Relaxed structures from a DFT study of these cases:
- a Si vacancy with added 2 H near the interface of SiO2 on Si(001) (model 3)
- a Si vacancy near the interface of SiO2 on Si(001) (model 3)

They can include metastable forms and reference structures, such as a clean host or a free molecule. Learned potentials proposed many of the starting structures, and made any amorphous part.

A periodic cell (H8O69Si132, charge +1, net moment 1 μB), relaxed in r2SCAN:
209
Lattice="10.8886 0 0 0 10.8886 0 0.5359 0.1607 30.0152" pbc="T T T"
O 2.801 8.19 0.142
O 8.31 2.703 0.235
Si 4.38 4.106 0.619
Si 1.644 7.1 0.586
Si 3.923 9.313 0.606
Si 1.27 1.282 0.705
Si 9.123 9.094 0.723
Si 7.237 1.561 0.753
Si 9.424 3.774 0.815
Si 7.435 7.372 0.751
Si 2.8 5.408 1.833
Si 0.074 8.203 1.949
Si 5.562 8.205 1.927
Si 2.819 0.031 1.953
Si 5.659 2.765 2.035
Si 8.306 5.515 1.954
Si 8.284 10.839 2.077
Si 10.921 2.619 2.164
Si 4.203 6.758 3.244
Si 4.215 1.381 3.312
Si 1.474 4.086 3.309
Si 1.44 9.562 3.325
Si 6.962 4.153 3.381
Si 9.7 6.786 3.36
Si 6.827 9.56 3.392
Si 9.616 1.26 3.498
Si 2.832 8.146 4.617
Si 5.516 0.033 4.749
Si 2.84 2.732 4.675
Si 8.274 2.728 4.738
Si 0.145 5.428 4.722
Si 5.535 5.46 4.703
Si 8.263 8.161 4.673
Si 0.128 10.838 4.797
Si 4.155 9.508 6.041
Si 1.487 1.365 6.07
Si 6.899 1.382 6.095
Si 4.185 4.089 6.063
Si 9.659 4.067 6.076
Si 1.5 6.811 6.053
Si 6.912 6.81 6.056
Si 9.615 9.486 6.095
Si 5.543 2.742 7.433
Si 11.001 2.702 7.435
Si 8.28 5.435 7.407
Si 2.833 5.453 7.439
Si 11.003 8.141 7.428
Si 5.537 8.165 7.405
Si 2.819 10.872 7.421
Si 8.274 10.888 7.437
Si 9.645 1.347 8.815
Si 4.178 1.366 8.754
Si 1.461 4.064 8.784
Si 6.929 4.087 8.786
Si 4.199 6.814 8.806
Si 9.644 6.774 8.782
Si 1.457 9.516 8.795
Si 6.884 9.524 8.771
Si 2.827 2.712 10.127
Si 5.567 5.434 10.145
Si 8.283 8.16 10.102
Si 5.522 10.902 10.102
Si 8.266 2.715 10.16
Si 11.002 5.429 10.154
Si 2.824 8.175 10.169
Si 11.004 10.866 10.179
Si 6.87 1.341 11.476
Si 1.501 1.351 11.515
Si 4.191 4.069 11.48
Si 1.489 6.757 11.524
Si 6.896 6.83 11.51
Si 9.609 9.487 11.504
Si 4.169 9.595 11.502
Si 9.645 4.046 11.555
Si 5.5 2.685 12.831
Si 8.45 5.644 12.787
Si 10.95 8.072 12.835
Si 5.572 8.269 12.812
Si 8.211 10.855 12.815
Si 11.07 2.715 12.88
Si 2.908 5.435 12.892
Si 2.843 10.922 12.946
H 6.385 3.623 13.585
Si 9.604 1.325 14.078
Si 1.424 9.432 14.136
Si 4.275 6.919 14.172
Si 1.581 4.048 14.253
Si 6.902 9.536 14.269
Si 4.232 1.395 14.355
Si 9.667 6.779 14.417
H 7.649 3.705 15.165
Si 10.898 10.77 15.406
Si 2.821 8.181 15.539
Si 11.129 5.365 15.643
Si 8.532 2.626 15.695
Si 3.118 2.965 15.737
Si 5.741 5.981 15.729
Si 8.278 8.222 15.67
Si 5.612 10.923 15.69
O 1.098 0.909 16.071
Si 4.279 4.635 16.845
Si 10.24 3.627 16.927
Si 1.825 6.553 16.922
Si 4.015 9.655 16.884
Si 9.445 9.763 16.945
Si 7.301 1.129 17.003
O 2.479 2.538 17.243
Si 0.948 1.98 17.283
Si 6.94 7.214 17.329
O 3.037 5.568 17.417
O 8.354 10.859 17.506
H 3.094 10.583 17.595
O 5.082 4.003 18.103
O 1.123 7.185 18.244
O 10.062 8.985 18.242
O 6.783 1.981 18.291
H 9.85 4.01 18.296
Si 5.38 8.607 18.42
O 0.427 1.145 18.567
Si 6.35 3.417 18.904
O 7.599 4.466 18.891
O 9.587 6.445 18.957
Si 10.664 7.669 18.989
Si 8.015 6.029 19.158
O 5.964 9.9 19.251
O 4.773 7.57 19.542
Si 10.978 1.214 20.153
O 5.857 3.181 20.405
O 9.38 1.159 20.483
O 11.07 8.12 20.483
O 0.701 2.609 20.658
O 7.742 6.318 20.737
O 4.682 0.836 20.791
Si 5.663 10.448 20.756
O 0.745 10.763 20.798
O 3.275 3.004 21.009
Si 4.575 7.7 21.158
Si 4.733 2.388 21.254
O 1.601 4.988 21.404
Si 10.96 9.429 21.436
O 7.07 10.916 21.366
O 3.053 7.287 21.502
Si 8.631 0.261 21.626
Si 1.797 3.368 21.567
O 4.942 9.233 21.56
O 9.377 9.712 21.659
O 5.537 6.702 21.974
Si 7.025 6.122 22.19
Si 2.353 6.083 22.331
O 7.001 4.568 22.656
O 5.221 2.551 22.788
O 0.799 9.155 22.838
O 8.775 0.99 23.051
O 1.531 2.834 23.063
O 3.503 5.249 23.109
O 7.727 6.984 23.364
O 1.376 6.686 23.458
Si 6.223 3.515 23.626
H 1.974 3.243 23.814
Si 0.683 8.039 23.999
O 10.041 7.699 24.287
Si 8.104 1.206 24.5
O 7.225 2.566 24.46
O 5.356 4.378 24.687
Si 3.928 5.123 24.656
Si 8.587 7.208 24.718
O 7.196 10.794 24.894
O 2.75 4.204 25.301
O 4.032 6.578 25.336
O 1.363 8.586 25.338
O 9.323 1.411 25.54
O 8.686 5.795 25.522
O 7.972 8.367 25.675
O 5.45 8.818 25.701
Si 6.891 9.553 25.904
H 2.822 10.594 25.853
O 0.753 2.688 26.144
Si 4.554 7.662 26.422
Si 2.159 9.435 26.459
Si 10.16 2.226 26.646
Si 2.031 3.563 26.6
O 9.353 3.596 26.99
Si 8.956 5.172 26.993
O 3.279 8.415 27.08
O 3.109 2.607 27.325
O 5.278 4.147 27.421
O 6.925 10.183 27.404
O 5.417 6.83 27.525
O 1.627 4.776 27.58
O 1.121 9.963 27.587
O 5.365 1.44 27.73
O 10.173 6.022 27.68
O 10.368 1.193 27.887
O 7.601 5.336 27.853
Si 4.557 2.81 28.005
Si 6.016 5.436 28.099
Si 6.145 0.223 28.473
Si 0.569 5.524 28.54
Si 11.019 10.762 28.581
O 9.9 9.733 29.165
O 1.364 6.727 29.273
H 7.68 7.293 29.335
O 5.092 10.181 29.286
O 7.205 0.915 29.471
O 4.395 3.099 29.595
O 10.903 4.451 29.608
H 2.319 2.366 29.705
O 5.741 5.354 29.705
O 0.917 0.32 29.922

A periodic cell (H8O69Si132, charge +1, net moment 1 μB), relaxed in r2SCAN:
209
Lattice="10.8886 0 0 0 10.8886 0 0.5359 0.1607 30.0152" pbc="T T T"
O 2.818 8.181 0.14
O 8.331 2.695 0.232
Si 4.398 4.106 0.616
Si 1.66 7.093 0.584
Si 3.937 9.305 0.606
Si 1.288 1.27 0.695
Si 7.253 1.557 0.748
Si 7.455 7.363 0.74
Si 9.138 9.088 0.717
Si 9.448 3.764 0.808
Si 2.821 5.404 1.836
Si 8.332 5.507 1.943
Si 0.092 8.2 1.947
Si 5.584 8.196 1.92
Si 2.836 0.022 1.952
Si 5.679 2.763 2.034
Si 8.303 10.833 2.075
Si 0.058 2.61 2.159
Si 4.229 6.751 3.239
Si 4.237 1.372 3.305
Si 1.498 4.075 3.306
Si 1.462 9.554 3.322
Si 6.996 4.148 3.37
Si 9.722 6.776 3.353
Si 6.848 9.55 3.386
Si 9.641 1.252 3.49
Si 2.86 8.139 4.615
Si 5.539 0.025 4.744
Si 2.866 2.722 4.674
Si 8.302 2.721 4.735
Si 0.169 5.419 4.718
Si 5.569 5.452 4.695
Si 8.287 8.15 4.67
Si 0.153 10.83 4.795
Si 4.226 4.077 6.048
Si 1.529 6.799 6.043
Si 4.182 9.501 6.04
Si 1.515 1.355 6.068
Si 6.928 1.373 6.083
Si 9.692 4.054 6.075
Si 6.94 6.799 6.055
Si 9.642 9.476 6.086
Si 0.151 2.692 7.443
Si 5.576 2.728 7.431
Si 2.877 5.437 7.419
Si 8.31 5.42 7.405
Si 0.144 8.129 7.418
Si 5.561 8.155 7.407
Si 2.848 10.863 7.426
Si 8.295 10.877 7.426
Si 9.665 1.331 8.803
Si 4.217 1.354 8.761
Si 1.528 4.059 8.771
Si 6.954 4.073 8.785
Si 4.221 6.799 8.802
Si 9.683 6.76 8.766
Si 1.483 9.503 8.788
Si 6.919 9.513 8.765
Si 2.889 2.704 10.147
Si 5.603 5.434 10.148
Si 11.061 5.408 10.12
Si 8.294 8.126 10.083
Si 5.546 10.875 10.116
Si 8.306 2.709 10.159
Si 2.844 8.16 10.171
Si 11.024 10.852 10.167
Si 1.538 1.329 11.495
Si 6.903 1.335 11.482
Si 4.259 4.079 11.523
Si 9.714 4.069 11.485
Si 1.512 6.744 11.52
Si 6.962 6.801 11.495
Si 9.632 9.448 11.466
Si 4.197 9.558 11.52
Si 11.097 2.707 12.827
Si 8.347 5.425 12.831
Si 10.933 8.035 12.835
Si 5.59 8.195 12.819
Si 8.211 10.778 12.78
Si 5.489 2.596 12.852
Si 2.925 5.428 12.906
Si 2.838 10.888 12.946
H 7.444 4.443 13.512
Si 9.605 1.296 13.963
Si 1.392 9.411 14.12
Si 1.565 4.045 14.238
Si 4.272 6.893 14.221
Si 9.608 6.739 14.334
Si 6.884 9.504 14.266
Si 4.188 1.381 14.387
H 6.662 4.971 15.288
Si 10.837 10.744 15.399
Si 2.777 8.161 15.543
Si 8.503 2.477 15.576
Si 11.08 5.377 15.588
Si 8.244 8.17 15.662
Si 5.555 10.873 15.678
Si 3.063 2.98 15.764
Si 5.673 5.929 15.864
O 1.022 0.896 16.06
Si 10.095 3.646 16.795
Si 1.741 6.548 16.925
Si 3.955 9.639 16.899
Si 9.364 9.74 16.936
Si 7.217 1.095 16.964
Si 4.17 4.639 16.96
Si 0.818 1.991 17.24
O 2.339 2.572 17.239
Si 6.89 7.26 17.373
O 2.909 5.553 17.493
O 8.267 10.835 17.498
H 3.036 10.608 17.56
H 9.635 3.997 18.15
O 6.738 2.03 18.202
O 4.947 3.982 18.226
O 1.039 7.221 18.222
O 9.975 8.998 18.256
O 11.168 1.192 18.534
Si 5.337 8.635 18.451
Si 6.286 3.411 18.92
O 7.503 4.494 18.903
O 9.533 6.435 18.957
Si 10.587 7.678 18.987
Si 7.952 6.048 19.172
O 5.896 9.936 19.288
O 4.741 7.583 19.568
Si 10.914 1.239 20.136
O 5.88 3.079 20.429
O 9.327 1.202 20.512
O 11.002 8.126 20.48
O 0.696 2.611 20.627
O 0.688 10.772 20.743
O 7.716 6.331 20.759
Si 5.617 10.448 20.807
O 4.604 0.809 20.881
O 3.272 3.034 21.003
Si 4.55 7.691 21.184
Si 4.705 2.374 21.288
O 1.568 4.99 21.399
Si 10.915 9.448 21.415
O 7.026 10.941 21.395
Si 1.781 3.372 21.548
O 3.021 7.292 21.515
Si 8.588 0.289 21.647
O 4.939 9.21 21.612
O 9.338 9.742 21.667
O 5.5 6.671 21.988
Si 6.999 6.116 22.205
Si 2.31 6.088 22.332
O 6.991 4.558 22.661
O 5.178 2.571 22.822
O 0.781 9.181 22.807
O 1.513 2.822 23.039
O 8.745 1.013 23.073
O 3.457 5.256 23.117
O 1.321 6.698 23.444
O 7.691 6.981 23.383
Si 6.2 3.526 23.643
H 1.966 3.217 23.792
Si 0.654 8.07 23.973
O 10.005 7.762 24.261
Si 8.075 1.216 24.523
O 7.188 2.572 24.491
O 5.345 4.42 24.688
Si 3.901 5.133 24.657
Si 8.575 7.223 24.717
O 7.174 10.795 24.902
O 2.745 4.183 25.296
O 3.989 6.586 25.342
O 1.349 8.609 25.309
O 8.726 5.812 25.516
O 9.293 1.419 25.564
O 7.948 8.362 25.69
O 5.428 8.821 25.707
H 2.816 10.607 25.835
Si 6.871 9.552 25.91
O 0.743 2.678 26.148
Si 4.524 7.668 26.423
Si 2.142 9.452 26.437
Si 2.021 3.557 26.597
Si 10.146 2.234 26.658
O 9.354 3.613 26.998
Si 8.959 5.189 26.992
O 3.25 8.429 27.075
O 3.098 2.61 27.338
O 5.268 4.148 27.417
O 6.919 10.183 27.408
O 5.383 6.832 27.527
O 1.615 4.789 27.553
O 1.101 9.984 27.559
O 5.361 1.442 27.73
O 10.164 6.034 27.708
O 7.586 5.358 27.82
O 10.355 1.208 27.905
Si 4.551 2.812 28.006
Si 6.003 5.442 28.087
Si 6.144 0.228 28.474
Si 0.574 5.524 28.538
Si 11.015 10.77 28.576
O 9.905 9.732 29.16
O 1.379 6.718 29.275
H 7.701 7.287 29.324
O 5.095 10.184 29.288
O 7.21 0.92 29.467
O 4.402 3.1 29.598
O 10.93 4.432 29.599
H 2.337 2.349 29.694
O 5.753 5.354 29.698
O 0.929 0.311 29.914

A periodic cell (H8O69Si132, charge -1, net moment 1 μB), relaxed in r2SCAN:
209
Lattice="10.8886 0 0 0 10.8886 0 0.5359 0.1607 30.0152" pbc="T T T"
O 2.801 8.198 0.143
O 8.31 2.707 0.239
Si 4.39 4.111 0.635
Si 1.647 7.105 0.604
Si 3.924 9.319 0.62
Si 1.278 1.297 0.722
Si 9.132 9.106 0.743
Si 7.239 1.565 0.771
Si 9.422 3.78 0.83
Si 7.441 7.385 0.767
Si 2.805 5.414 1.848
Si 5.564 8.215 1.944
Si 2.821 0.038 1.968
Si 8.31 5.524 1.968
Si 0.08 8.209 1.969
Si 5.663 2.771 2.054
Si 8.287 10.848 2.097
Si 10.917 2.624 2.18
Si 4.214 1.39 3.333
Si 1.473 4.093 3.328
Si 4.205 6.768 3.265
Si 1.442 9.572 3.347
Si 6.966 4.166 3.398
Si 9.7 6.795 3.381
Si 6.827 9.571 3.414
Si 9.613 1.272 3.523
Si 2.832 8.155 4.642
Si 2.84 2.742 4.699
Si 0.145 5.438 4.747
Si 5.538 5.468 4.724
Si 8.263 8.171 4.699
Si 5.517 0.045 4.773
Si 8.271 2.742 4.764
Si 0.127 10.848 4.82
Si 1.482 1.38 6.096
Si 6.896 1.399 6.122
Si 4.184 4.103 6.088
Si 9.656 4.08 6.107
Si 1.498 6.821 6.081
Si 6.912 6.816 6.083
Si 4.155 9.519 6.067
Si 9.612 9.501 6.124
Si 8.278 5.446 7.445
Si 5.535 8.172 7.432
Si 2.815 10.885 7.444
Si 11 2.716 7.468
Si 5.543 2.761 7.464
Si 2.829 5.459 7.47
Si 10.992 8.145 7.458
Si 8.266 10.905 7.469
Si 4.172 1.383 8.78
Si 1.443 4.094 8.823
Si 6.923 4.1 8.833
Si 4.201 6.818 8.838
Si 9.641 6.785 8.827
Si 1.45 9.528 8.814
Si 6.889 9.525 8.798
Si 9.633 1.372 8.852
Si 8.249 8.146 10.15
Si 5.515 10.903 10.116
Si 2.82 2.734 10.152
Si 8.278 2.751 10.22
Si 10.952 5.404 10.218
Si 5.585 5.469 10.2
Si 2.811 8.179 10.186
Si 10.993 10.877 10.199
Si 6.864 1.34 11.484
Si 1.479 1.378 11.533
Si 4.195 4.085 11.507
Si 1.472 6.761 11.532
Si 9.603 9.486 11.516
Si 4.155 9.605 11.517
Si 6.946 6.813 11.598
Si 9.539 4.151 11.67
Si 5.485 2.661 12.847
Si 5.55 8.261 12.812
Si 8.201 10.851 12.829
Si 11.021 2.753 12.867
Si 2.912 5.469 12.906
Si 10.927 8.063 12.856
Si 2.819 10.93 12.955
Si 8.09 5.436 13.153
H 6.396 3.582 13.596
Si 9.602 1.326 14.083
Si 1.401 9.434 14.124
Si 1.572 4.055 14.232
Si 4.297 6.921 14.223
Si 6.893 9.52 14.277
Si 4.22 1.38 14.368
Si 9.631 6.76 14.354
H 7.55 3.583 15.264
Si 5.984 5.805 15.437
Si 10.893 10.771 15.399
Si 2.809 8.206 15.514
Si 11.13 5.391 15.613
Si 8.527 2.572 15.73
Si 3.13 2.996 15.709
Si 8.287 8.2 15.668
Si 5.621 10.915 15.707
O 1.105 0.89 16.088
Si 4.406 4.68 16.674
Si 10.248 3.643 16.89
Si 1.876 6.539 16.877
Si 4.017 9.639 16.886
Si 9.452 9.733 16.929
Si 7.333 1.08 17.045
O 2.486 2.575 17.218
Si 6.893 7.135 17.24
Si 0.96 2.006 17.251
O 3.171 5.62 17.295
H 3.125 10.569 17.636
O 8.368 10.802 17.575
O 5.162 4.019 17.968
O 10.152 8.953 18.197
O 6.801 1.946 18.334
H 9.888 4.006 18.276
O 1.176 7.087 18.256
Si 5.399 8.54 18.373
O 0.463 1.199 18.575
Si 6.362 3.421 18.846
O 7.633 4.44 18.912
O 9.595 6.434 18.945
Si 10.707 7.622 18.943
Si 8.008 6.03 19.093
O 5.992 9.835 19.232
O 4.773 7.54 19.539
Si 10.968 1.211 20.136
O 5.78 3.238 20.335
O 9.367 1.13 20.458
O 11.1 8.087 20.451
O 4.706 0.832 20.722
O 0.646 2.591 20.734
O 7.726 6.338 20.692
Si 5.666 10.424 20.702
O 0.733 10.749 20.773
O 3.234 2.947 21.027
Si 4.577 7.699 21.137
Si 4.724 2.381 21.193
O 1.598 4.969 21.419
Si 10.959 9.399 21.382
O 7.059 10.889 21.361
O 3.058 7.276 21.507
O 4.917 9.241 21.538
Si 8.626 0.218 21.587
Si 1.774 3.347 21.593
O 9.37 9.668 21.608
O 5.542 6.726 21.992
Si 7.034 6.134 22.142
Si 2.357 6.074 22.326
O 7.004 4.577 22.618
O 5.241 2.539 22.726
O 0.784 9.141 22.803
O 8.795 0.924 23.03
O 1.527 2.85 23.109
O 3.506 5.237 23.109
O 7.758 6.971 23.336
O 1.385 6.681 23.461
Si 6.234 3.505 23.566
H 1.996 3.271 23.837
Si 0.69 8.043 23.975
O 10.056 7.702 24.306
O 7.249 2.556 24.393
Si 8.123 1.195 24.464
Si 3.954 5.11 24.645
O 5.367 4.339 24.657
Si 8.593 7.205 24.698
O 7.204 10.802 24.903
O 2.772 4.215 25.32
O 4.081 6.565 25.324
O 1.385 8.617 25.299
O 9.341 1.427 25.504
O 8.689 5.798 25.517
O 7.965 8.363 25.655
O 5.45 8.83 25.715
Si 6.897 9.558 25.907
H 2.852 10.596 25.886
O 0.768 2.697 26.151
Si 4.566 7.655 26.42
Si 2.166 9.43 26.453
Si 10.168 2.228 26.629
Si 2.047 3.57 26.612
O 9.357 3.595 26.974
Si 8.966 5.174 26.986
O 3.271 8.387 27.065
O 3.124 2.608 27.332
O 5.294 4.148 27.418
O 6.937 10.183 27.41
O 5.428 6.83 27.528
O 1.641 4.778 27.596
O 1.114 9.948 27.573
O 5.379 1.439 27.732
O 10.19 6.018 27.668
O 7.613 5.338 27.85
O 10.365 1.181 27.858
Si 4.574 2.812 28.012
Si 6.028 5.436 28.106
Si 6.154 0.221 28.485
Si 0.574 5.524 28.553
Si 11.028 10.764 28.576
O 9.914 9.745 29.178
O 1.363 6.729 29.285
H 7.688 7.311 29.348
O 5.096 10.179 29.288
O 7.212 0.918 29.48
O 4.416 3.105 29.597
O 10.893 4.447 29.604
H 2.336 2.401 29.745
O 5.753 5.354 29.707
O 0.95 0.349 29.886

A periodic cell (H8O69Si132, charge -2), relaxed in r2SCAN:
209
Lattice="10.8886 0 0 0 10.8886 0 0.5359 0.1607 30.0152" pbc="T T T"
O 2.809 8.187 0.137
O 8.32 2.696 0.232
Si 4.392 4.109 0.64
Si 1.654 7.097 0.606
Si 3.93 9.309 0.621
Si 1.285 1.288 0.72
Si 9.137 9.099 0.743
Si 7.245 1.559 0.77
Si 9.431 3.769 0.826
Si 7.449 7.378 0.764
Si 2.812 5.408 1.853
Si 5.573 8.206 1.942
Si 2.829 0.029 1.965
Si 8.323 5.515 1.959
Si 0.088 8.203 1.967
Si 5.671 2.766 2.05
Si 8.294 10.841 2.096
Si 0.04 2.617 2.176
Si 4.226 1.379 3.331
Si 1.485 4.082 3.33
Si 4.22 6.759 3.266
Si 1.455 9.562 3.345
Si 6.984 4.156 3.39
Si 9.711 6.783 3.377
Si 6.837 9.56 3.413
Si 9.627 1.262 3.52
Si 2.848 8.149 4.641
Si 2.855 2.731 4.7
Si 0.157 5.427 4.745
Si 5.561 5.457 4.718
Si 8.276 8.157 4.696
Si 5.529 0.035 4.773
Si 8.286 2.734 4.76
Si 0.143 10.84 4.816
Si 1.501 1.365 6.098
Si 6.913 1.389 6.118
Si 4.215 4.087 6.079
Si 9.673 4.066 6.106
Si 1.517 6.809 6.073
Si 6.926 6.806 6.084
Si 4.17 9.509 6.073
Si 9.629 9.488 6.114
Si 2.864 5.449 7.447
Si 8.293 5.431 7.442
Si 11.015 8.139 7.447
Si 5.551 8.163 7.439
Si 5.562 2.742 7.47
Si 11.02 2.703 7.47
Si 2.837 10.879 7.456
Si 8.283 10.889 7.455
Si 9.645 1.348 8.843
Si 4.199 1.366 8.803
Si 1.511 4.066 8.797
Si 6.942 4.086 8.835
Si 4.213 6.803 8.841
Si 9.665 6.778 8.807
Si 1.469 9.515 8.818
Si 6.899 9.533 8.797
Si 11.044 5.412 10.147
Si 8.27 8.15 10.121
Si 2.878 2.739 10.183
Si 8.282 2.71 10.212
Si 5.578 5.434 10.202
Si 2.835 8.174 10.198
Si 5.555 10.912 10.156
Si 11.012 10.864 10.201
Si 1.526 1.349 11.526
Si 9.685 4.1 11.528
Si 1.501 6.748 11.543
Si 6.95 6.816 11.537
Si 9.609 9.475 11.513
Si 4.187 9.586 11.539
Si 6.828 1.402 11.56
Si 4.278 4.03 11.587
Si 5.555 8.204 12.839
Si 8.194 10.847 12.808
Si 11.069 2.724 12.853
Si 2.944 5.448 12.911
Si 8.269 5.41 12.899
Si 10.91 8.025 12.857
Si 5.686 2.843 13.05
Si 2.844 10.916 12.974
H 7.254 4.325 13.318
Si 9.606 1.32 14.052
Si 1.384 9.412 14.112
Si 1.589 4.045 14.239
Si 4.257 1.44 14.308
Si 4.303 6.872 14.282
Si 6.886 9.514 14.265
Si 9.591 6.714 14.357
H 7.6 3.643 15.168
Si 10.866 10.751 15.376
Si 5.931 5.721 15.542
Si 2.791 8.191 15.508
Si 11.108 5.369 15.602
Si 8.514 2.592 15.662
Si 3.147 2.993 15.733
Si 8.231 8.163 15.67
Si 5.584 10.922 15.661
O 1.076 0.849 16.093
Si 4.317 4.724 16.778
Si 10.227 3.617 16.873
Si 1.811 6.556 16.882
Si 3.997 9.647 16.869
Si 9.392 9.735 16.899
Si 7.284 1.113 16.966
Si 0.942 1.983 17.236
O 2.471 2.529 17.222
Si 6.82 7.148 17.261
O 3.03 5.594 17.397
O 8.32 10.836 17.512
H 3.104 10.587 17.605
O 5.036 4.055 18.108
O 6.742 1.989 18.249
O 1.093 7.159 18.23
O 10.05 8.996 18.222
H 9.85 3.985 18.255
Si 5.376 8.577 18.384
O 0.434 1.194 18.573
Si 6.312 3.432 18.846
O 7.58 4.457 18.907
O 9.543 6.446 18.942
Si 10.628 7.658 18.933
Si 7.952 6.049 19.081
O 5.944 9.876 19.264
O 4.738 7.58 19.56
Si 10.948 1.22 20.129
O 5.831 3.165 20.368
O 9.347 1.155 20.467
O 11.035 8.102 20.45
O 0.647 2.593 20.727
O 7.698 6.341 20.698
Si 5.635 10.437 20.74
O 4.646 0.823 20.8
O 0.702 10.76 20.782
O 3.244 2.992 21.017
Si 4.716 2.384 21.215
Si 4.561 7.711 21.155
O 1.578 4.98 21.422
Si 10.919 9.413 21.381
O 7.03 10.928 21.384
O 3.038 7.295 21.533
Si 8.6 0.251 21.594
Si 1.773 3.358 21.578
O 4.923 9.239 21.59
O 9.337 9.697 21.635
O 5.515 6.717 22.006
Si 7.014 6.136 22.142
Si 2.336 6.083 22.329
O 6.995 4.58 22.633
O 5.204 2.564 22.759
O 0.758 9.144 22.797
O 8.775 0.964 23.037
O 1.537 2.85 23.096
O 3.483 5.245 23.116
O 7.742 6.973 23.339
O 1.356 6.68 23.467
Si 6.215 3.521 23.582
H 2.018 3.267 23.817
Si 0.671 8.051 23.971
O 10.039 7.719 24.319
O 7.22 2.567 24.421
Si 8.101 1.21 24.472
Si 3.937 5.122 24.648
O 5.361 4.374 24.67
Si 8.578 7.208 24.697
O 7.192 10.806 24.901
O 2.767 4.208 25.319
O 4.047 6.577 25.331
O 1.38 8.626 25.289
O 9.32 1.432 25.515
O 8.688 5.803 25.519
O 7.943 8.361 25.658
O 5.433 8.837 25.719
Si 6.883 9.562 25.904
H 2.846 10.602 25.88
O 0.759 2.692 26.153
Si 4.548 7.662 26.424
Si 2.156 9.439 26.446
Si 10.157 2.23 26.635
Si 2.038 3.567 26.609
O 9.353 3.603 26.977
Si 8.961 5.181 26.988
O 3.257 8.398 27.07
O 3.116 2.608 27.334
O 5.286 4.147 27.417
O 6.931 10.187 27.406
O 5.413 6.83 27.525
O 1.631 4.783 27.581
O 1.1 9.96 27.56
O 5.37 1.438 27.734
O 10.182 6.022 27.676
O 7.602 5.342 27.842
O 10.354 1.185 27.864
Si 4.566 2.812 28.015
Si 6.018 5.437 28.104
Si 6.151 0.221 28.486
Si 0.572 5.522 28.553
Si 11.02 10.766 28.577
O 9.911 9.74 29.174
O 1.367 6.721 29.285
H 7.697 7.309 29.343
O 5.096 10.173 29.284
O 7.213 0.918 29.474
O 4.411 3.107 29.597
O 10.899 4.432 29.593
H 2.34 2.383 29.733
O 5.749 5.354 29.704
O 0.949 0.343 29.883
